Relaxed point defects in KLi2PSe4 (I-42m)

Each is one defect in a periodic cell, named by the atoms that it adds and removes. Nearby atoms may have rearranged, and its site needn't be the most stable one. Unless it was free, the lattice is the bulk crystal's, which may come from another functional.

As in place of one Se atom (AsK6Li12P6Se23, charge +1), relaxed in r2SCAN+rVV10:
48
Lattice="-6.827 0 8.3385 -6.827 0 -8.3385 -3.4135 -10.2406 -4.1692" pbc="T T T"
As -8.252 -9.755 -8.737
K -6.836 -6.748 -8.341
K -6.834 -0.027 -8.348
Se -9.003 -4.683 -7.113
Se -11.552 -8.953 -7.024
Li -13.773 -10.186 -6.368
Li -6.801 -10.13 -6.17
Li -10.25 -6.783 -6.242
Li -6.817 -3.482 -6.128
Se -8.056 -8.004 -5.479
Se -8.153 -1.258 -5.46
Se -12.394 -5.56 -5.382
Se -5.373 -5.572 -5.234
K -10.177 -10.116 -4.156
K -10.247 -3.401 -4.182
P -13.717 -6.827 -4.144
P -6.802 -6.845 -4.098
P -6.946 -0.034 -4.113
Li -3.814 -6.35 -3.013
Se -12.471 -8.129 -2.861
Se -15.019 -5.574 -2.866
Se -8.138 -5.555 -2.909
Se -5.533 -1.347 -2.917
Se -5.582 -8.209 -2.85
Li -10.268 -6.847 -2.11
Li -13.701 -3.431 -2.088
Li -7.102 -3.646 -1.506
Se -11.511 -4.69 -1.329
Se -4.752 -4.582 -1.309
Se -2.139 -2.079 -1.271
Se -8.938 -8.894 -1.199
Se -9.025 -1.974 -1.235
P -10.266 -3.393 -0.059
P -10.249 -10.218 -0.016
K -6.743 -6.836 0.007
P -3.435 -3.358 -0.023
Se -8.885 -4.657 1.128
Se -11.539 -8.938 1.23
Se -4.744 -2.114 1.243
Se -11.567 -2.197 1.254
Li -10.083 -0.212 1.644
Li -10.188 -6.817 1.859
Li -6.795 -3.408 2.15
Li -3.511 -0.026 2.142
Se -8.048 -1.244 2.818
Se -8.183 -8.096 2.935
K -10.133 -3.275 4.099
Se -5.587 -1.308 5.398

As in place of one Se atom (AsK6Li12P6Se23, charge +3), loosely relaxed in r2SCAN+rVV10:
48
Lattice="-6.827 0 8.3385 -6.827 0 -8.3385 -3.4135 -10.2406 -4.1692" pbc="T T T"
P -10.164 -9.931 -8.652
K -6.914 -6.551 -8.4
K -6.84 -0.199 -8.256
Se -11.466 -9 -7.087
Se -9.108 -4.672 -6.985
Li -13.749 -10.217 -6.798
Li -10.318 -6.853 -6.283
Li -6.878 -3.428 -6.154
Se -8.016 -8.105 -5.634
Se -12.417 -5.588 -5.4
Se -5.483 -5.549 -5.377
Se -8.067 -1.287 -5.351
K -10.203 -10.028 -4.203
P -13.729 -6.866 -4.187
P -6.826 -6.87 -4.234
K -3.461 -3.491 -4.079
K -10.244 -3.417 -4.14
Li -13.598 -10.211 -3.789
Se -5.158 -0.911 -3.203
Se -5.635 -8.332 -3.036
Se -8.159 -5.678 -2.956
Se -12.46 -8.102 -2.873
Li -3.722 -6.672 -2.376
Li -10.357 -6.749 -2.105
Li -13.781 -3.52 -2.143
Li -7.234 -3.705 -1.442
Se -2.161 -2.216 -1.266
Se -4.855 -4.621 -1.217
Se -11.538 -4.52 -1.218
Se -9.068 -1.799 -1.241
Se -9.131 -8.9 -1.149
Li -3.393 -0.041 -0.759
As -13.747 -9.92 -0.312
P -10.405 -10.237 0.01
K -6.773 -6.938 0.003
P -3.489 -3.408 0.025
P -10.222 -3.249 0.001
Se -8.769 -4.56 1.04
Se -4.728 -1.947 1.184
Se -11.962 -9.118 1.272
Se -11.399 -2.059 1.457
Li -6.677 -3.466 2.031
Li -10.093 -6.63 2.091
Li -3.429 -0.05 2.386
Se -8.142 -8.287 2.94
Se -8.533 -1.114 2.908
Se -8.249 -5.644 5.391
Se -5.765 -1.352 5.359

As in place of one Se atom (AsK6Li12P6Se23, charge +2, atomic moments summing to 0.6 μB), relaxed in r2SCAN+rVV10:
48
Lattice="-6.827 0 8.3385 -6.827 0 -8.3385 -3.4135 -10.2406 -4.1692" pbc="T T T"
As -8.08 -9.955 -8.636
Se -9.034 -4.702 -7.114
Se -11.456 -8.953 -7.019
Li -13.799 -10.159 -6.499
Li -10.257 -6.741 -6.174
Li -6.857 -3.555 -6.148
Li -6.636 -10.085 -5.752
Se -8.098 -8.002 -5.511
Se -8.046 -1.25 -5.484
Se -12.39 -5.56 -5.359
Se -5.395 -5.57 -5.255
P -13.743 -6.84 -4.17
K -10.2 -3.382 -4.18
K -10.132 -10.07 -4.091
P -6.816 -6.847 -4.133
P -6.891 -0.098 -4.055
Se -5.599 -8.265 -2.938
Se -12.53 -8.149 -2.858
Li -3.85 -6.353 -2.943
Se -8.141 -5.59 -2.904
Se -5.446 -1.361 -2.824
Li -10.314 -6.852 -2.12
Li -13.709 -3.443 -2.144
Se -11.508 -4.628 -1.327
Se -4.833 -4.518 -1.317
Se -2.135 -2.127 -1.269
Se -8.97 -8.866 -1.172
Li -7.295 -3.771 -1.146
Se -9.075 -1.844 -1.149
P -10.299 -10.205 -0.028
K -6.689 -6.877 -0.004
K -13.678 -6.711 -0.046
P -3.46 -3.369 -0.013
P -10.289 -3.344 -0.031
Se -8.834 -4.611 1.068
Li -9.863 -0.334 1.109
Se -11.595 -8.931 1.223
Se -11.616 -2.202 1.316
Se -4.713 -2.072 1.261
Li -10.189 -6.809 1.812
Li -6.76 -3.363 2.233
Li -3.509 -0.007 2.226
Se -8.104 -1.228 2.808
Se -8.163 -8.102 2.856
K -10.113 -3.328 4.092
Se -8.21 -5.58 5.442
Se -5.622 -1.314 5.351
K -6.789 -0.032 8.252

One interstitial H atom (HK6Li12P6Se24, charge +1), relaxed in r2SCAN+rVV10:
49
Lattice="-6.827 0 8.3385 -6.827 0 -8.3385 -3.4135 -10.2406 -4.1692" pbc="T T T"
Se -8.882 -9.061 -9.493
H -8.154 -8.691 -8.251
Se -8.977 -4.723 -7.053
Se -11.524 -8.937 -7.044
Li -13.691 -10.234 -6.248
Li -6.831 -3.47 -6.208
Li -10.21 -6.809 -6.142
Se -8.058 -8.122 -5.476
Se -8.067 -1.226 -5.478
Se -12.355 -5.583 -5.379
Se -5.462 -5.551 -5.393
P -6.779 -6.839 -4.188
K -10.21 -3.369 -4.2
K -10.215 -10.184 -4.121
P -13.68 -6.838 -4.136
P -6.9 -0.102 -4.023
Se -8.116 -5.58 -2.966
Se -5.532 -8.16 -2.914
Se -12.435 -8.121 -2.83
Se -5.59 -1.356 -2.814
Li -3.464 -6.71 -2.178
Li -13.62 -3.411 -2.178
Li -6.878 -10.218 -2.063
Li -10.247 -6.839 -2.125
Li -6.899 -3.473 -1.983
Li -3.374 -0.065 -1.992
Se -11.453 -4.649 -1.372
Se -8.966 -8.924 -1.251
Se -2.11 -2.196 -1.267
Se -4.74 -4.698 -1.221
Se -8.936 -2.06 -1.196
K -6.849 -6.832 0.018
K -13.516 -6.595 -0.003
P -10.24 -3.401 -0.026
P -3.415 -3.431 0.012
Se -11.593 -8.979 1.188
Se -8.979 -4.696 1.243
Se -11.596 -2.16 1.21
Se -4.681 -2.117 1.248
Li -10.1 -0.169 1.827
Li -10.238 -6.876 2.026
Li -6.791 -3.449 2.045
Se -8.073 -1.337 2.881
Se -8.14 -8.134 2.96
P -6.841 -0.002 4.134
K -10.244 -3.379 4.158
Se -8.125 -5.519 5.431
Se -5.541 -1.272 5.391
K -6.878 -0.041 8.206

One interstitial H atom (HK6Li12P6Se24, charge -1), loosely relaxed in r2SCAN+rVV10:
49
Lattice="-6.827 0 8.3385 -6.827 0 -8.3385 -3.4135 -10.2406 -4.1692" pbc="T T T"
Se -8.839 -9.097 -9.48
H -11.818 -8.876 -9.466
Se -8.965 -4.667 -7.095
Se -11.497 -9.056 -6.992
Li -6.768 -3.39 -6.392
Li -6.897 -10.146 -6.301
Li -10.294 -6.804 -6.334
Se -5.564 -5.434 -5.684
Se -8.233 -8.044 -5.635
Se -12.414 -5.53 -5.43
Se -8.022 -1.466 -5.29
P -6.805 -6.822 -4.385
P -13.683 -6.827 -4.17
K -3.477 -3.456 -4.215
K -10.292 -3.425 -4.162
K -10.179 -10.2 -4.148
K -3.506 -10.194 -4.083
P -6.76 -0.119 -4.064
Se -8.139 -5.517 -3.093
Se -12.368 -8.095 -2.92
Se -5.499 -1.38 -2.781
Se -5.478 -8.261 -2.429
Li -10.141 -6.8 -2.186
Li -6.871 -3.51 -2.202
Li -13.691 -3.421 -2.073
Li -3.368 -6.954 -1.987
Li -10.269 -0.023 -2.039
Se -11.516 -4.686 -1.282
Se -8.914 -2.111 -1.276
Se -2.148 -2.112 -1.273
Se -8.911 -9.004 -1.229
Se -4.699 -4.743 -1.245
P -10.246 -10.235 0.025
K -13.667 -6.803 -0.036
K -6.869 -6.82 0.036
P -10.227 -3.382 -0.049
P -3.429 -3.412 -0.022
Se -11.531 -8.92 1.248
Se -8.942 -4.655 1.226
Se -4.705 -2.124 1.25
Se -11.492 -2.049 1.176
Li -10.287 -6.745 2.033
Li -6.834 -3.381 2.024
Li -10.171 -0.025 2.064
Li -3.327 -0.135 2.197
Se -8.158 -8.112 2.933
Se -8.115 -1.301 2.949
Se -8.148 -5.551 5.428
Se -5.578 -1.29 5.479

One interstitial H atom (HK6Li12P6Se24, atomic moments summing to 0.6 μB), loosely relaxed in r2SCAN+rVV10:
49
Lattice="-6.827 0 8.3385 -6.827 0 -8.3385 -3.4135 -10.2406 -4.1692" pbc="T T T"
Se -8.842 -9.06 -9.534
K -6.835 -0.016 -8.308
Se -11.528 -8.994 -7.128
Se -8.963 -4.703 -7.084
Li -6.779 -3.436 -6.351
Li -6.824 -10.22 -6.317
Li -10.28 -6.828 -6.325
Se -8.18 -8.1 -5.51
Se -5.536 -5.522 -5.481
Se -12.371 -5.558 -5.439
Se -8.036 -1.42 -5.37
P -6.949 -6.736 -4.285
K -10.237 -10.231 -4.154
P -13.654 -6.838 -4.179
K -10.294 -3.406 -4.183
K -3.442 -3.411 -4.166
P -6.775 -0.081 -4.147
Se -8.188 -5.485 -2.97
Se -12.368 -8.117 -2.915
Se -14.935 -5.54 -2.933
Se -5.535 -1.314 -2.812
Se -5.44 -8.259 -2.631
Li -3.309 -6.908 -2.066
Li -10.232 -6.836 -2.108
Li -6.825 -3.46 -2.119
Li -13.663 -3.418 -2.096
Li -10.243 -0.022 -2.075
Se -8.91 -8.993 -1.257
Se -4.681 -4.763 -1.268
Se -11.531 -4.695 -1.256
Se -8.925 -2.141 -1.255
Se -2.129 -2.14 -1.256
H -5.199 -8.509 -1.141
K -13.652 -6.819 -0.014
K -6.899 -6.781 0.022
P -10.238 -3.406 -0.014
P -3.421 -3.441 -0.022
Se -11.509 -8.935 1.245
Se -4.722 -2.157 1.222
Se -11.507 -2.101 1.23
Se -8.976 -4.684 1.275
Li -10.179 -0.04 2.049
Li -10.236 -6.824 2.07
Li -6.836 -3.421 2.068
Li -3.365 -0.141 2.118
Se -8.121 -8.128 2.921
Se -8.098 -1.3 2.939
P -6.809 -0.001 4.176
Se -5.547 -1.289 5.454
